Relaxed structures: P63mc GaN(10-10) on Pna21 ZnGeN2(100)

2 cells of GaN(10-10) on 1 of ZnGeN2(100), with [0001] along [001]; the film is strained by +0.9% and +0.0% in the plane and −0.3% along its normal. The learned potential PET-MAD placed the film on the substrate, for up to three pairs of terminations. DFT then relaxed up to 6 Å on each side of the interface, with the rest of the substrate held and the rest of the film rigid, and the same atoms of each slab alone.

The interface (28 Ga, 14 Ge, 56 N and 14 Zn atoms), relaxed in r2SCAN+rVV10:
112
Lattice="5.1819 0 0 0 6.4198 0 0 0 50.4" pbc="T T F"
N 0.556 5.563 6.97
N 0.737 2.501 7.225
Zn 2.41 5.635 7.259
Ge 2.469 2.46 7.463
N 3.352 3.975 7.813
Ge 0.045 4.108 7.848
Zn 0.003 0.76 7.864
N 3.174 0.903 8.061
N 0.545 4.095 9.704
Zn 2.57 4.026 9.846
N 0.734 0.711 9.896
Ge 2.581 0.788 9.879
N 3.335 5.7 10.607
Zn 0.009 2.415 10.685
Ge 0.023 5.604 10.651
N 3.155 2.316 10.769
N 0.561 5.519 12.434
Ge 2.591 2.406 12.546
Zn 2.595 5.623 12.512
N 0.731 2.501 12.604
N 3.322 3.919 13.325
Zn 0.004 0.797 13.417
Ge 0 4.014 13.383
N 3.152 0.901 13.495
Zn 2.595 4.007 15.231
N 0.561 4.111 15.154
N 0.731 0.709 15.324
Ge 2.591 0.804 15.266
N 3.322 5.711 16.044
Zn 0.004 2.413 16.137
Ge 0 5.616 16.102
N 3.152 2.309 16.215
N 0.561 5.519 17.873
Ge 2.591 2.406 17.986
N 0.731 2.501 18.044
Zn 2.595 5.623 17.951
N 3.322 3.919 18.764
Ge 0 4.014 18.822
Zn 0.004 0.797 18.857
N 3.152 0.901 18.934
N 0.561 4.108 20.589
Ge 2.595 0.809 20.704
Zn 2.589 4.014 20.656
N 0.735 0.699 20.767
Ge 0.001 5.607 21.541
N 3.326 5.707 21.47
N 3.151 2.33 21.64
Zn 0.001 2.407 21.558
N 0.556 5.498 23.32
Ge 2.587 2.365 23.41
N 0.727 2.497 23.448
Zn 2.594 5.626 23.365
Zn 5.16 0.792 24.291
N 3.152 0.871 24.298
N 3.312 3.907 24.262
Ge 0.021 3.99 24.253
N 0.626 4.037 26.043
Ga 2.558 0.82 26.112
Ga 2.608 4.01 26.105
N 0.638 0.808 26.182
N 3.219 2.427 27.029
Ga 5.168 2.394 27.01
N 3.22 5.614 26.991
Ga 5.171 5.651 27.014
N 0.626 2.431 28.849
Ga 2.579 5.622 28.837
Ga 2.579 2.42 28.853
N 0.627 5.613 28.851
N 3.219 0.807 29.743
Ga 5.175 0.812 29.745
N 3.217 4.025 29.752
Ga 5.168 4.022 29.757
N 0.626 0.813 31.588
Ga 2.582 0.81 31.583
N 0.626 4.023 31.588
Ga 2.582 4.02 31.583
N 3.218 2.416 32.491
Ga 5.173 2.417 32.496
N 3.218 5.626 32.491
Ga 5.173 5.627 32.496
N 0.626 2.418 34.336
Ga 2.582 2.415 34.331
N 0.626 5.628 34.336
Ga 2.582 5.625 34.331
N 3.218 0.811 35.239
Ga 5.173 0.812 35.244
N 3.218 4.021 35.239
Ga 5.173 4.022 35.244
N 0.626 0.813 37.084
Ga 2.582 0.81 37.08
N 0.626 4.023 37.084
Ga 2.582 4.02 37.08
N 3.218 2.416 37.988
Ga 5.173 2.417 37.993
N 3.218 5.626 37.988
Ga 5.173 5.627 37.993
N 0.634 2.416 39.834
Ga 2.595 2.416 39.837
N 0.634 5.626 39.834
Ga 2.595 5.626 39.837
N 3.211 0.811 40.73
Ga 5.154 0.812 40.687
N 3.211 4.021 40.73
Ga 5.154 4.022 40.687
N 0.651 0.811 42.588
N 0.651 4.021 42.588
Ga 2.599 0.809 42.654
Ga 2.599 4.019 42.654
Ga 5.012 2.416 43.19
Ga 5.012 5.625 43.19
N 3.218 2.414 43.442
N 3.218 5.624 43.442

The strained slab of P63mc GaN(10-10) alone (28 Ga and 28 N atoms), relaxed in r2SCAN+rVV10:
56
Lattice="5.1819 0 0 0 6.4198 0 0 0 30.72" pbc="T T F"
N 0.639 0.813 6.712
N 0.639 4.022 6.712
Ga 2.434 0.812 6.946
Ga 2.434 4.022 6.946
Ga 0.02 2.418 7.488
Ga 0.02 5.628 7.488
N 3.252 2.417 7.56
N 3.252 5.627 7.56
N 0.631 2.418 9.421
N 0.631 5.628 9.421
Ga 2.571 2.417 9.457
Ga 2.571 5.627 9.457
Ga 0.012 0.813 10.309
N 3.233 0.812 10.316
Ga 0.012 4.023 10.309
N 3.232 4.022 10.316
N 0.633 0.814 12.162
Ga 2.588 0.812 12.157
N 0.633 4.024 12.162
Ga 2.588 4.021 12.157
N 3.224 2.418 13.065
Ga 5.179 2.419 13.07
N 3.224 5.628 13.065
Ga 5.179 5.628 13.07
N 0.633 2.419 14.91
Ga 2.588 2.416 14.905
N 0.633 5.629 14.91
Ga 2.588 5.626 14.905
N 3.224 0.813 15.813
Ga 5.179 0.814 15.818
N 3.224 4.023 15.813
Ga 5.179 4.024 15.818
N 0.633 0.814 17.658
Ga 2.588 0.812 17.654
N 0.633 4.024 17.658
Ga 2.588 4.021 17.654
N 3.224 2.418 18.562
Ga 5.179 2.419 18.567
N 3.224 5.628 18.562
Ga 5.179 5.628 18.567
N 0.64 2.418 20.408
Ga 2.601 2.417 20.411
N 0.64 5.627 20.408
Ga 2.601 5.627 20.411
N 3.217 0.812 21.304
Ga 5.16 0.813 21.26
N 3.217 4.022 21.304
Ga 5.16 4.023 21.26
N 0.657 0.812 23.162
Ga 2.606 0.811 23.228
N 0.657 4.022 23.162
Ga 2.606 4.021 23.228
Ga 5.018 2.417 23.764
Ga 5.018 5.627 23.764
N 3.225 2.416 24.016
N 3.225 5.625 24.016
